Relaxed structures: Fm-3m BaTe(100) on Pnma GeS(100)

5 cells of BaTe(100) on 8 of GeS(100), with [001] along [010]; the film is strained by +2.6% and +0.5% in the plane and −0.2% along its normal. The learned potential PET-MAD placed the film on the substrate, for up to three pairs of terminations. DFT then relaxed up to 6 Å on each side of the interface, with the rest of the substrate held and the rest of the film rigid, and the same atoms of each slab alone.

The interface (30 Ba, 80 Ge, 80 S and 30 Te atoms), relaxed in r2SCAN+rVV10:
220
Lattice="-7.2042 0 0 -3.6021 -17.6372 0 0 0 57.6" pbc="T T F"
Ge -8.105 -14.991 6.503
Ge -4.503 -14.991 6.503
Ge -8.105 -10.582 6.503
Ge -4.503 -10.582 6.503
Ge -8.105 -6.173 6.503
Ge -4.503 -6.173 6.503
Ge -4.503 -1.763 6.503
Ge -0.901 -1.763 6.503
S -9.903 -13.39 6.814
S -6.301 -13.39 6.814
S -6.301 -8.981 6.814
S -2.699 -8.981 6.814
S -6.301 -4.572 6.814
S -2.699 -4.572 6.814
S -6.301 -0.163 6.814
S -2.699 -0.163 6.814
S -8.101 -15.581 8.845
S -4.499 -15.581 8.845
S -8.101 -11.172 8.845
S -4.499 -11.172 8.845
S -8.101 -6.763 8.845
S -4.499 -6.763 8.845
S -4.499 -2.353 8.845
S -0.897 -2.353 8.845
Ge -9.902 -17.18 9.147
Ge -6.3 -17.18 9.147
Ge -6.3 -12.771 9.147
Ge -2.698 -12.771 9.147
Ge -6.3 -8.361 9.147
Ge -2.698 -8.361 9.147
Ge -6.3 -3.952 9.147
Ge -2.698 -3.952 9.147
Ge -8.105 -13.807 11.868
Ge -4.503 -13.807 11.868
Ge -8.105 -9.398 11.868
Ge -4.503 -9.398 11.868
Ge -8.105 -4.988 11.868
Ge -4.503 -4.988 11.868
Ge -4.503 -0.579 11.868
Ge -0.9 -0.579 11.868
S -9.906 -15.402 12.164
S -6.304 -15.402 12.164
S -6.304 -10.993 12.164
S -2.702 -10.993 12.164
S -6.304 -6.584 12.164
S -2.702 -6.584 12.164
S -6.304 -2.174 12.164
S -2.702 -2.174 12.164
S -8.105 -17.607 14.233
S -4.503 -17.607 14.233
S -8.105 -13.197 14.233
S -4.503 -13.197 14.233
S -8.105 -8.788 14.233
S -4.503 -8.788 14.233
S -4.503 -4.379 14.233
S -0.9 -4.379 14.233
Ge -9.906 -16.012 14.529
Ge -6.304 -16.012 14.529
Ge -6.304 -11.602 14.529
Ge -2.702 -11.602 14.529
Ge -6.304 -7.193 14.529
Ge -2.702 -7.193 14.529
Ge -6.304 -2.784 14.529
Ge -2.702 -2.784 14.529
Ge -8.105 -14.854 17.128
Ge -4.503 -14.854 17.128
Ge -8.105 -10.444 17.128
Ge -4.503 -10.444 17.128
Ge -8.105 -6.035 17.128
Ge -4.503 -6.035 17.128
Ge -4.503 -1.626 17.128
Ge -0.9 -1.626 17.128
S -9.906 -13.258 17.423
S -6.304 -13.258 17.423
S -6.304 -8.849 17.423
S -2.702 -8.849 17.423
S -6.304 -4.44 17.423
S -2.702 -4.44 17.423
S -6.304 -0.03 17.423
S -2.702 -0.03 17.423
S -8.105 -15.463 19.493
S -4.503 -15.463 19.493
S -8.105 -11.054 19.493
S -4.503 -11.054 19.493
S -8.105 -6.644 19.493
S -4.503 -6.644 19.493
S -4.503 -2.235 19.493
S -0.9 -2.235 19.493
Ge -9.906 -17.058 19.788
Ge -6.304 -17.058 19.788
Ge -6.304 -12.649 19.788
Ge -2.702 -12.649 19.788
Ge -6.304 -8.239 19.788
Ge -2.702 -8.239 19.788
Ge -6.304 -3.83 19.788
Ge -2.702 -3.83 19.788
Ge -8.105 -13.807 22.387
Ge -4.503 -13.807 22.387
Ge -8.105 -9.398 22.387
Ge -4.503 -9.398 22.387
Ge -8.105 -4.988 22.387
Ge -4.503 -4.988 22.387
Ge -4.503 -0.579 22.387
Ge -0.9 -0.579 22.387
S -9.906 -15.402 22.682
S -6.304 -15.402 22.682
S -6.304 -10.993 22.682
S -2.702 -10.993 22.682
S -6.304 -6.584 22.682
S -2.702 -6.584 22.682
S -6.304 -2.174 22.682
S -2.702 -2.174 22.682
S -8.105 -17.607 24.752
S -4.503 -17.607 24.752
S -8.105 -13.197 24.752
S -4.503 -13.197 24.752
S -8.105 -8.788 24.752
S -4.503 -8.788 24.752
S -4.503 -4.379 24.752
S -0.9 -4.379 24.752
Ge -9.906 -16.012 25.047
Ge -6.304 -16.012 25.047
Ge -6.304 -11.602 25.047
Ge -2.702 -11.602 25.047
Ge -6.304 -7.193 25.047
Ge -2.702 -7.193 25.047
Ge -6.304 -2.784 25.047
Ge -2.702 -2.784 25.047
Ge -8.103 -10.549 27.713
Ge -4.501 -6.151 27.668
Ge -0.898 -1.76 27.694
Ge -8.101 -14.995 27.778
Ge -4.5 -14.983 27.803
Ge -4.497 -10.568 27.807
Ge -8.1 -6.15 27.793
Ge -4.498 -1.748 27.803
S -6.313 -4.561 28.035
S -2.687 -4.56 28.035
S -6.292 -0.156 28.044
S -2.707 -0.158 28.04
S -9.902 -13.391 28.075
S -6.302 -13.389 28.082
S -6.285 -8.967 28.059
S -2.713 -8.966 28.065
S -8.102 -11.094 30.032
S -4.5 -6.695 29.99
S -0.899 -2.355 30.026
S -8.101 -15.636 30.136
S -4.498 -15.566 30.155
S -4.498 -11.249 30.212
S -8.101 -6.837 30.221
S -4.5 -2.378 30.208
Ge -9.894 -17.22 30.406
Ge -6.309 -17.224 30.413
Ge -6.356 -12.766 30.421
Ge -2.645 -12.777 30.421
Ge -6.219 -8.364 30.417
Ge -2.781 -8.356 30.424
Ge -6.356 -3.977 30.414
Ge -2.645 -3.98 30.403
Ba -4.457 -10.024 33.543
Te -8.055 -17.097 33.632
Ba -8.059 -13.586 33.608
Te -4.456 -13.549 33.629
Te -8.058 -10.036 33.605
Ba -8.057 -6.494 33.633
Te -4.454 -6.508 33.602
Te -0.849 -2.97 33.618
Ba -4.454 -17.075 33.659
Ba -4.453 -2.978 33.655
Ba -8.054 -17.08 37.113
Te -4.452 -17.085 37.085
Te -8.055 -13.563 37.073
Ba -4.453 -13.538 37.096
Ba -8.055 -10.033 37.083
Te -4.453 -10.027 37.058
Te -8.055 -6.499 37.088
Ba -4.453 -6.519 37.098
Te -4.452 -2.976 37.089
Ba -0.85 -2.981 37.112
Te -8.055 -17.085 40.59
Ba -4.452 -17.085 40.59
Ba -8.054 -13.558 40.59
Te -4.452 -13.558 40.59
Te -8.055 -10.03 40.59
Ba -4.452 -10.03 40.59
Ba -8.055 -6.503 40.59
Te -4.452 -6.503 40.59
Ba -4.452 -2.976 40.59
Te -0.85 -2.976 40.59
Ba -8.055 -17.085 44.094
Te -4.452 -17.085 44.094
Te -8.054 -13.558 44.094
Ba -4.452 -13.558 44.094
Ba -8.055 -10.03 44.094
Te -4.452 -10.03 44.094
Te -8.055 -6.503 44.094
Ba -4.452 -6.503 44.094
Te -4.452 -2.976 44.094
Ba -0.85 -2.976 44.094
Te -8.054 -17.082 47.582
Ba -4.447 -17.083 47.606
Ba -8.049 -13.555 47.606
Te -4.452 -13.554 47.582
Te -8.054 -10.027 47.582
Ba -4.447 -10.028 47.606
Ba -8.049 -6.5 47.606
Te -4.452 -6.499 47.582
Ba -4.447 -2.973 47.606
Te -0.85 -2.972 47.582
Ba -8.051 -17.084 50.989
Ba -4.449 -13.557 50.989
Ba -8.051 -10.029 50.989
Ba -4.449 -6.502 50.989
Ba -0.847 -2.974 50.989
Te -4.448 -17.082 51.07
Te -8.05 -13.555 51.07
Te -4.448 -10.027 51.07
Te -8.05 -6.5 51.07
Te -4.448 -2.972 51.07

The strained slab of Fm-3m BaTe(100) alone (30 Ba and 30 Te atoms), relaxed in r2SCAN+rVV10:
60
Lattice="-7.2042 0 0 -3.6021 -17.6372 0 0 0 30.72" pbc="T T F"
Te -8.051 -17.082 6.631
Te -4.449 -13.555 6.631
Te -8.053 -10.027 6.631
Te -4.45 -6.498 6.631
Te -0.848 -2.973 6.631
Ba -4.45 -17.086 6.713
Ba -8.054 -13.556 6.713
Ba -4.447 -10.03 6.713
Ba -8.049 -6.502 6.713
Ba -4.447 -2.975 6.714
Ba -8.05 -17.084 10.096
Te -4.447 -17.081 10.119
Te -8.051 -13.553 10.12
Ba -4.444 -13.556 10.096
Ba -8.049 -10.029 10.097
Te -4.449 -10.025 10.12
Te -8.051 -6.499 10.12
Ba -4.45 -6.5 10.096
Te -4.449 -2.97 10.121
Ba -0.845 -2.974 10.097
Te -8.052 -17.085 13.61
Ba -4.45 -17.085 13.61
Ba -8.052 -13.557 13.61
Te -4.45 -13.557 13.61
Te -8.052 -10.03 13.61
Ba -4.45 -10.03 13.61
Ba -8.052 -6.503 13.61
Te -4.45 -6.503 13.61
Ba -4.45 -2.975 13.61
Te -0.848 -2.975 13.61
Ba -8.052 -17.085 17.114
Te -4.45 -17.085 17.114
Te -8.052 -13.557 17.114
Ba -4.45 -13.557 17.114
Ba -8.052 -10.03 17.114
Te -4.45 -10.03 17.114
Te -8.052 -6.503 17.114
Ba -4.45 -6.503 17.114
Te -4.45 -2.975 17.114
Ba -0.848 -2.975 17.114
Te -8.052 -17.081 20.602
Ba -4.445 -17.082 20.625
Ba -8.047 -13.555 20.625
Te -4.449 -13.554 20.602
Te -8.052 -10.026 20.602
Ba -4.445 -10.027 20.625
Ba -8.047 -6.5 20.625
Te -4.449 -6.499 20.602
Ba -4.445 -2.972 20.625
Te -0.847 -2.971 20.602
Ba -8.049 -17.084 24.008
Ba -4.447 -13.556 24.008
Ba -8.049 -10.029 24.008
Ba -4.447 -6.502 24.008
Ba -0.845 -2.974 24.008
Te -4.446 -17.082 24.089
Te -8.048 -13.554 24.089
Te -4.446 -10.027 24.089
Te -8.048 -6.499 24.089
Te -4.446 -2.972 24.089
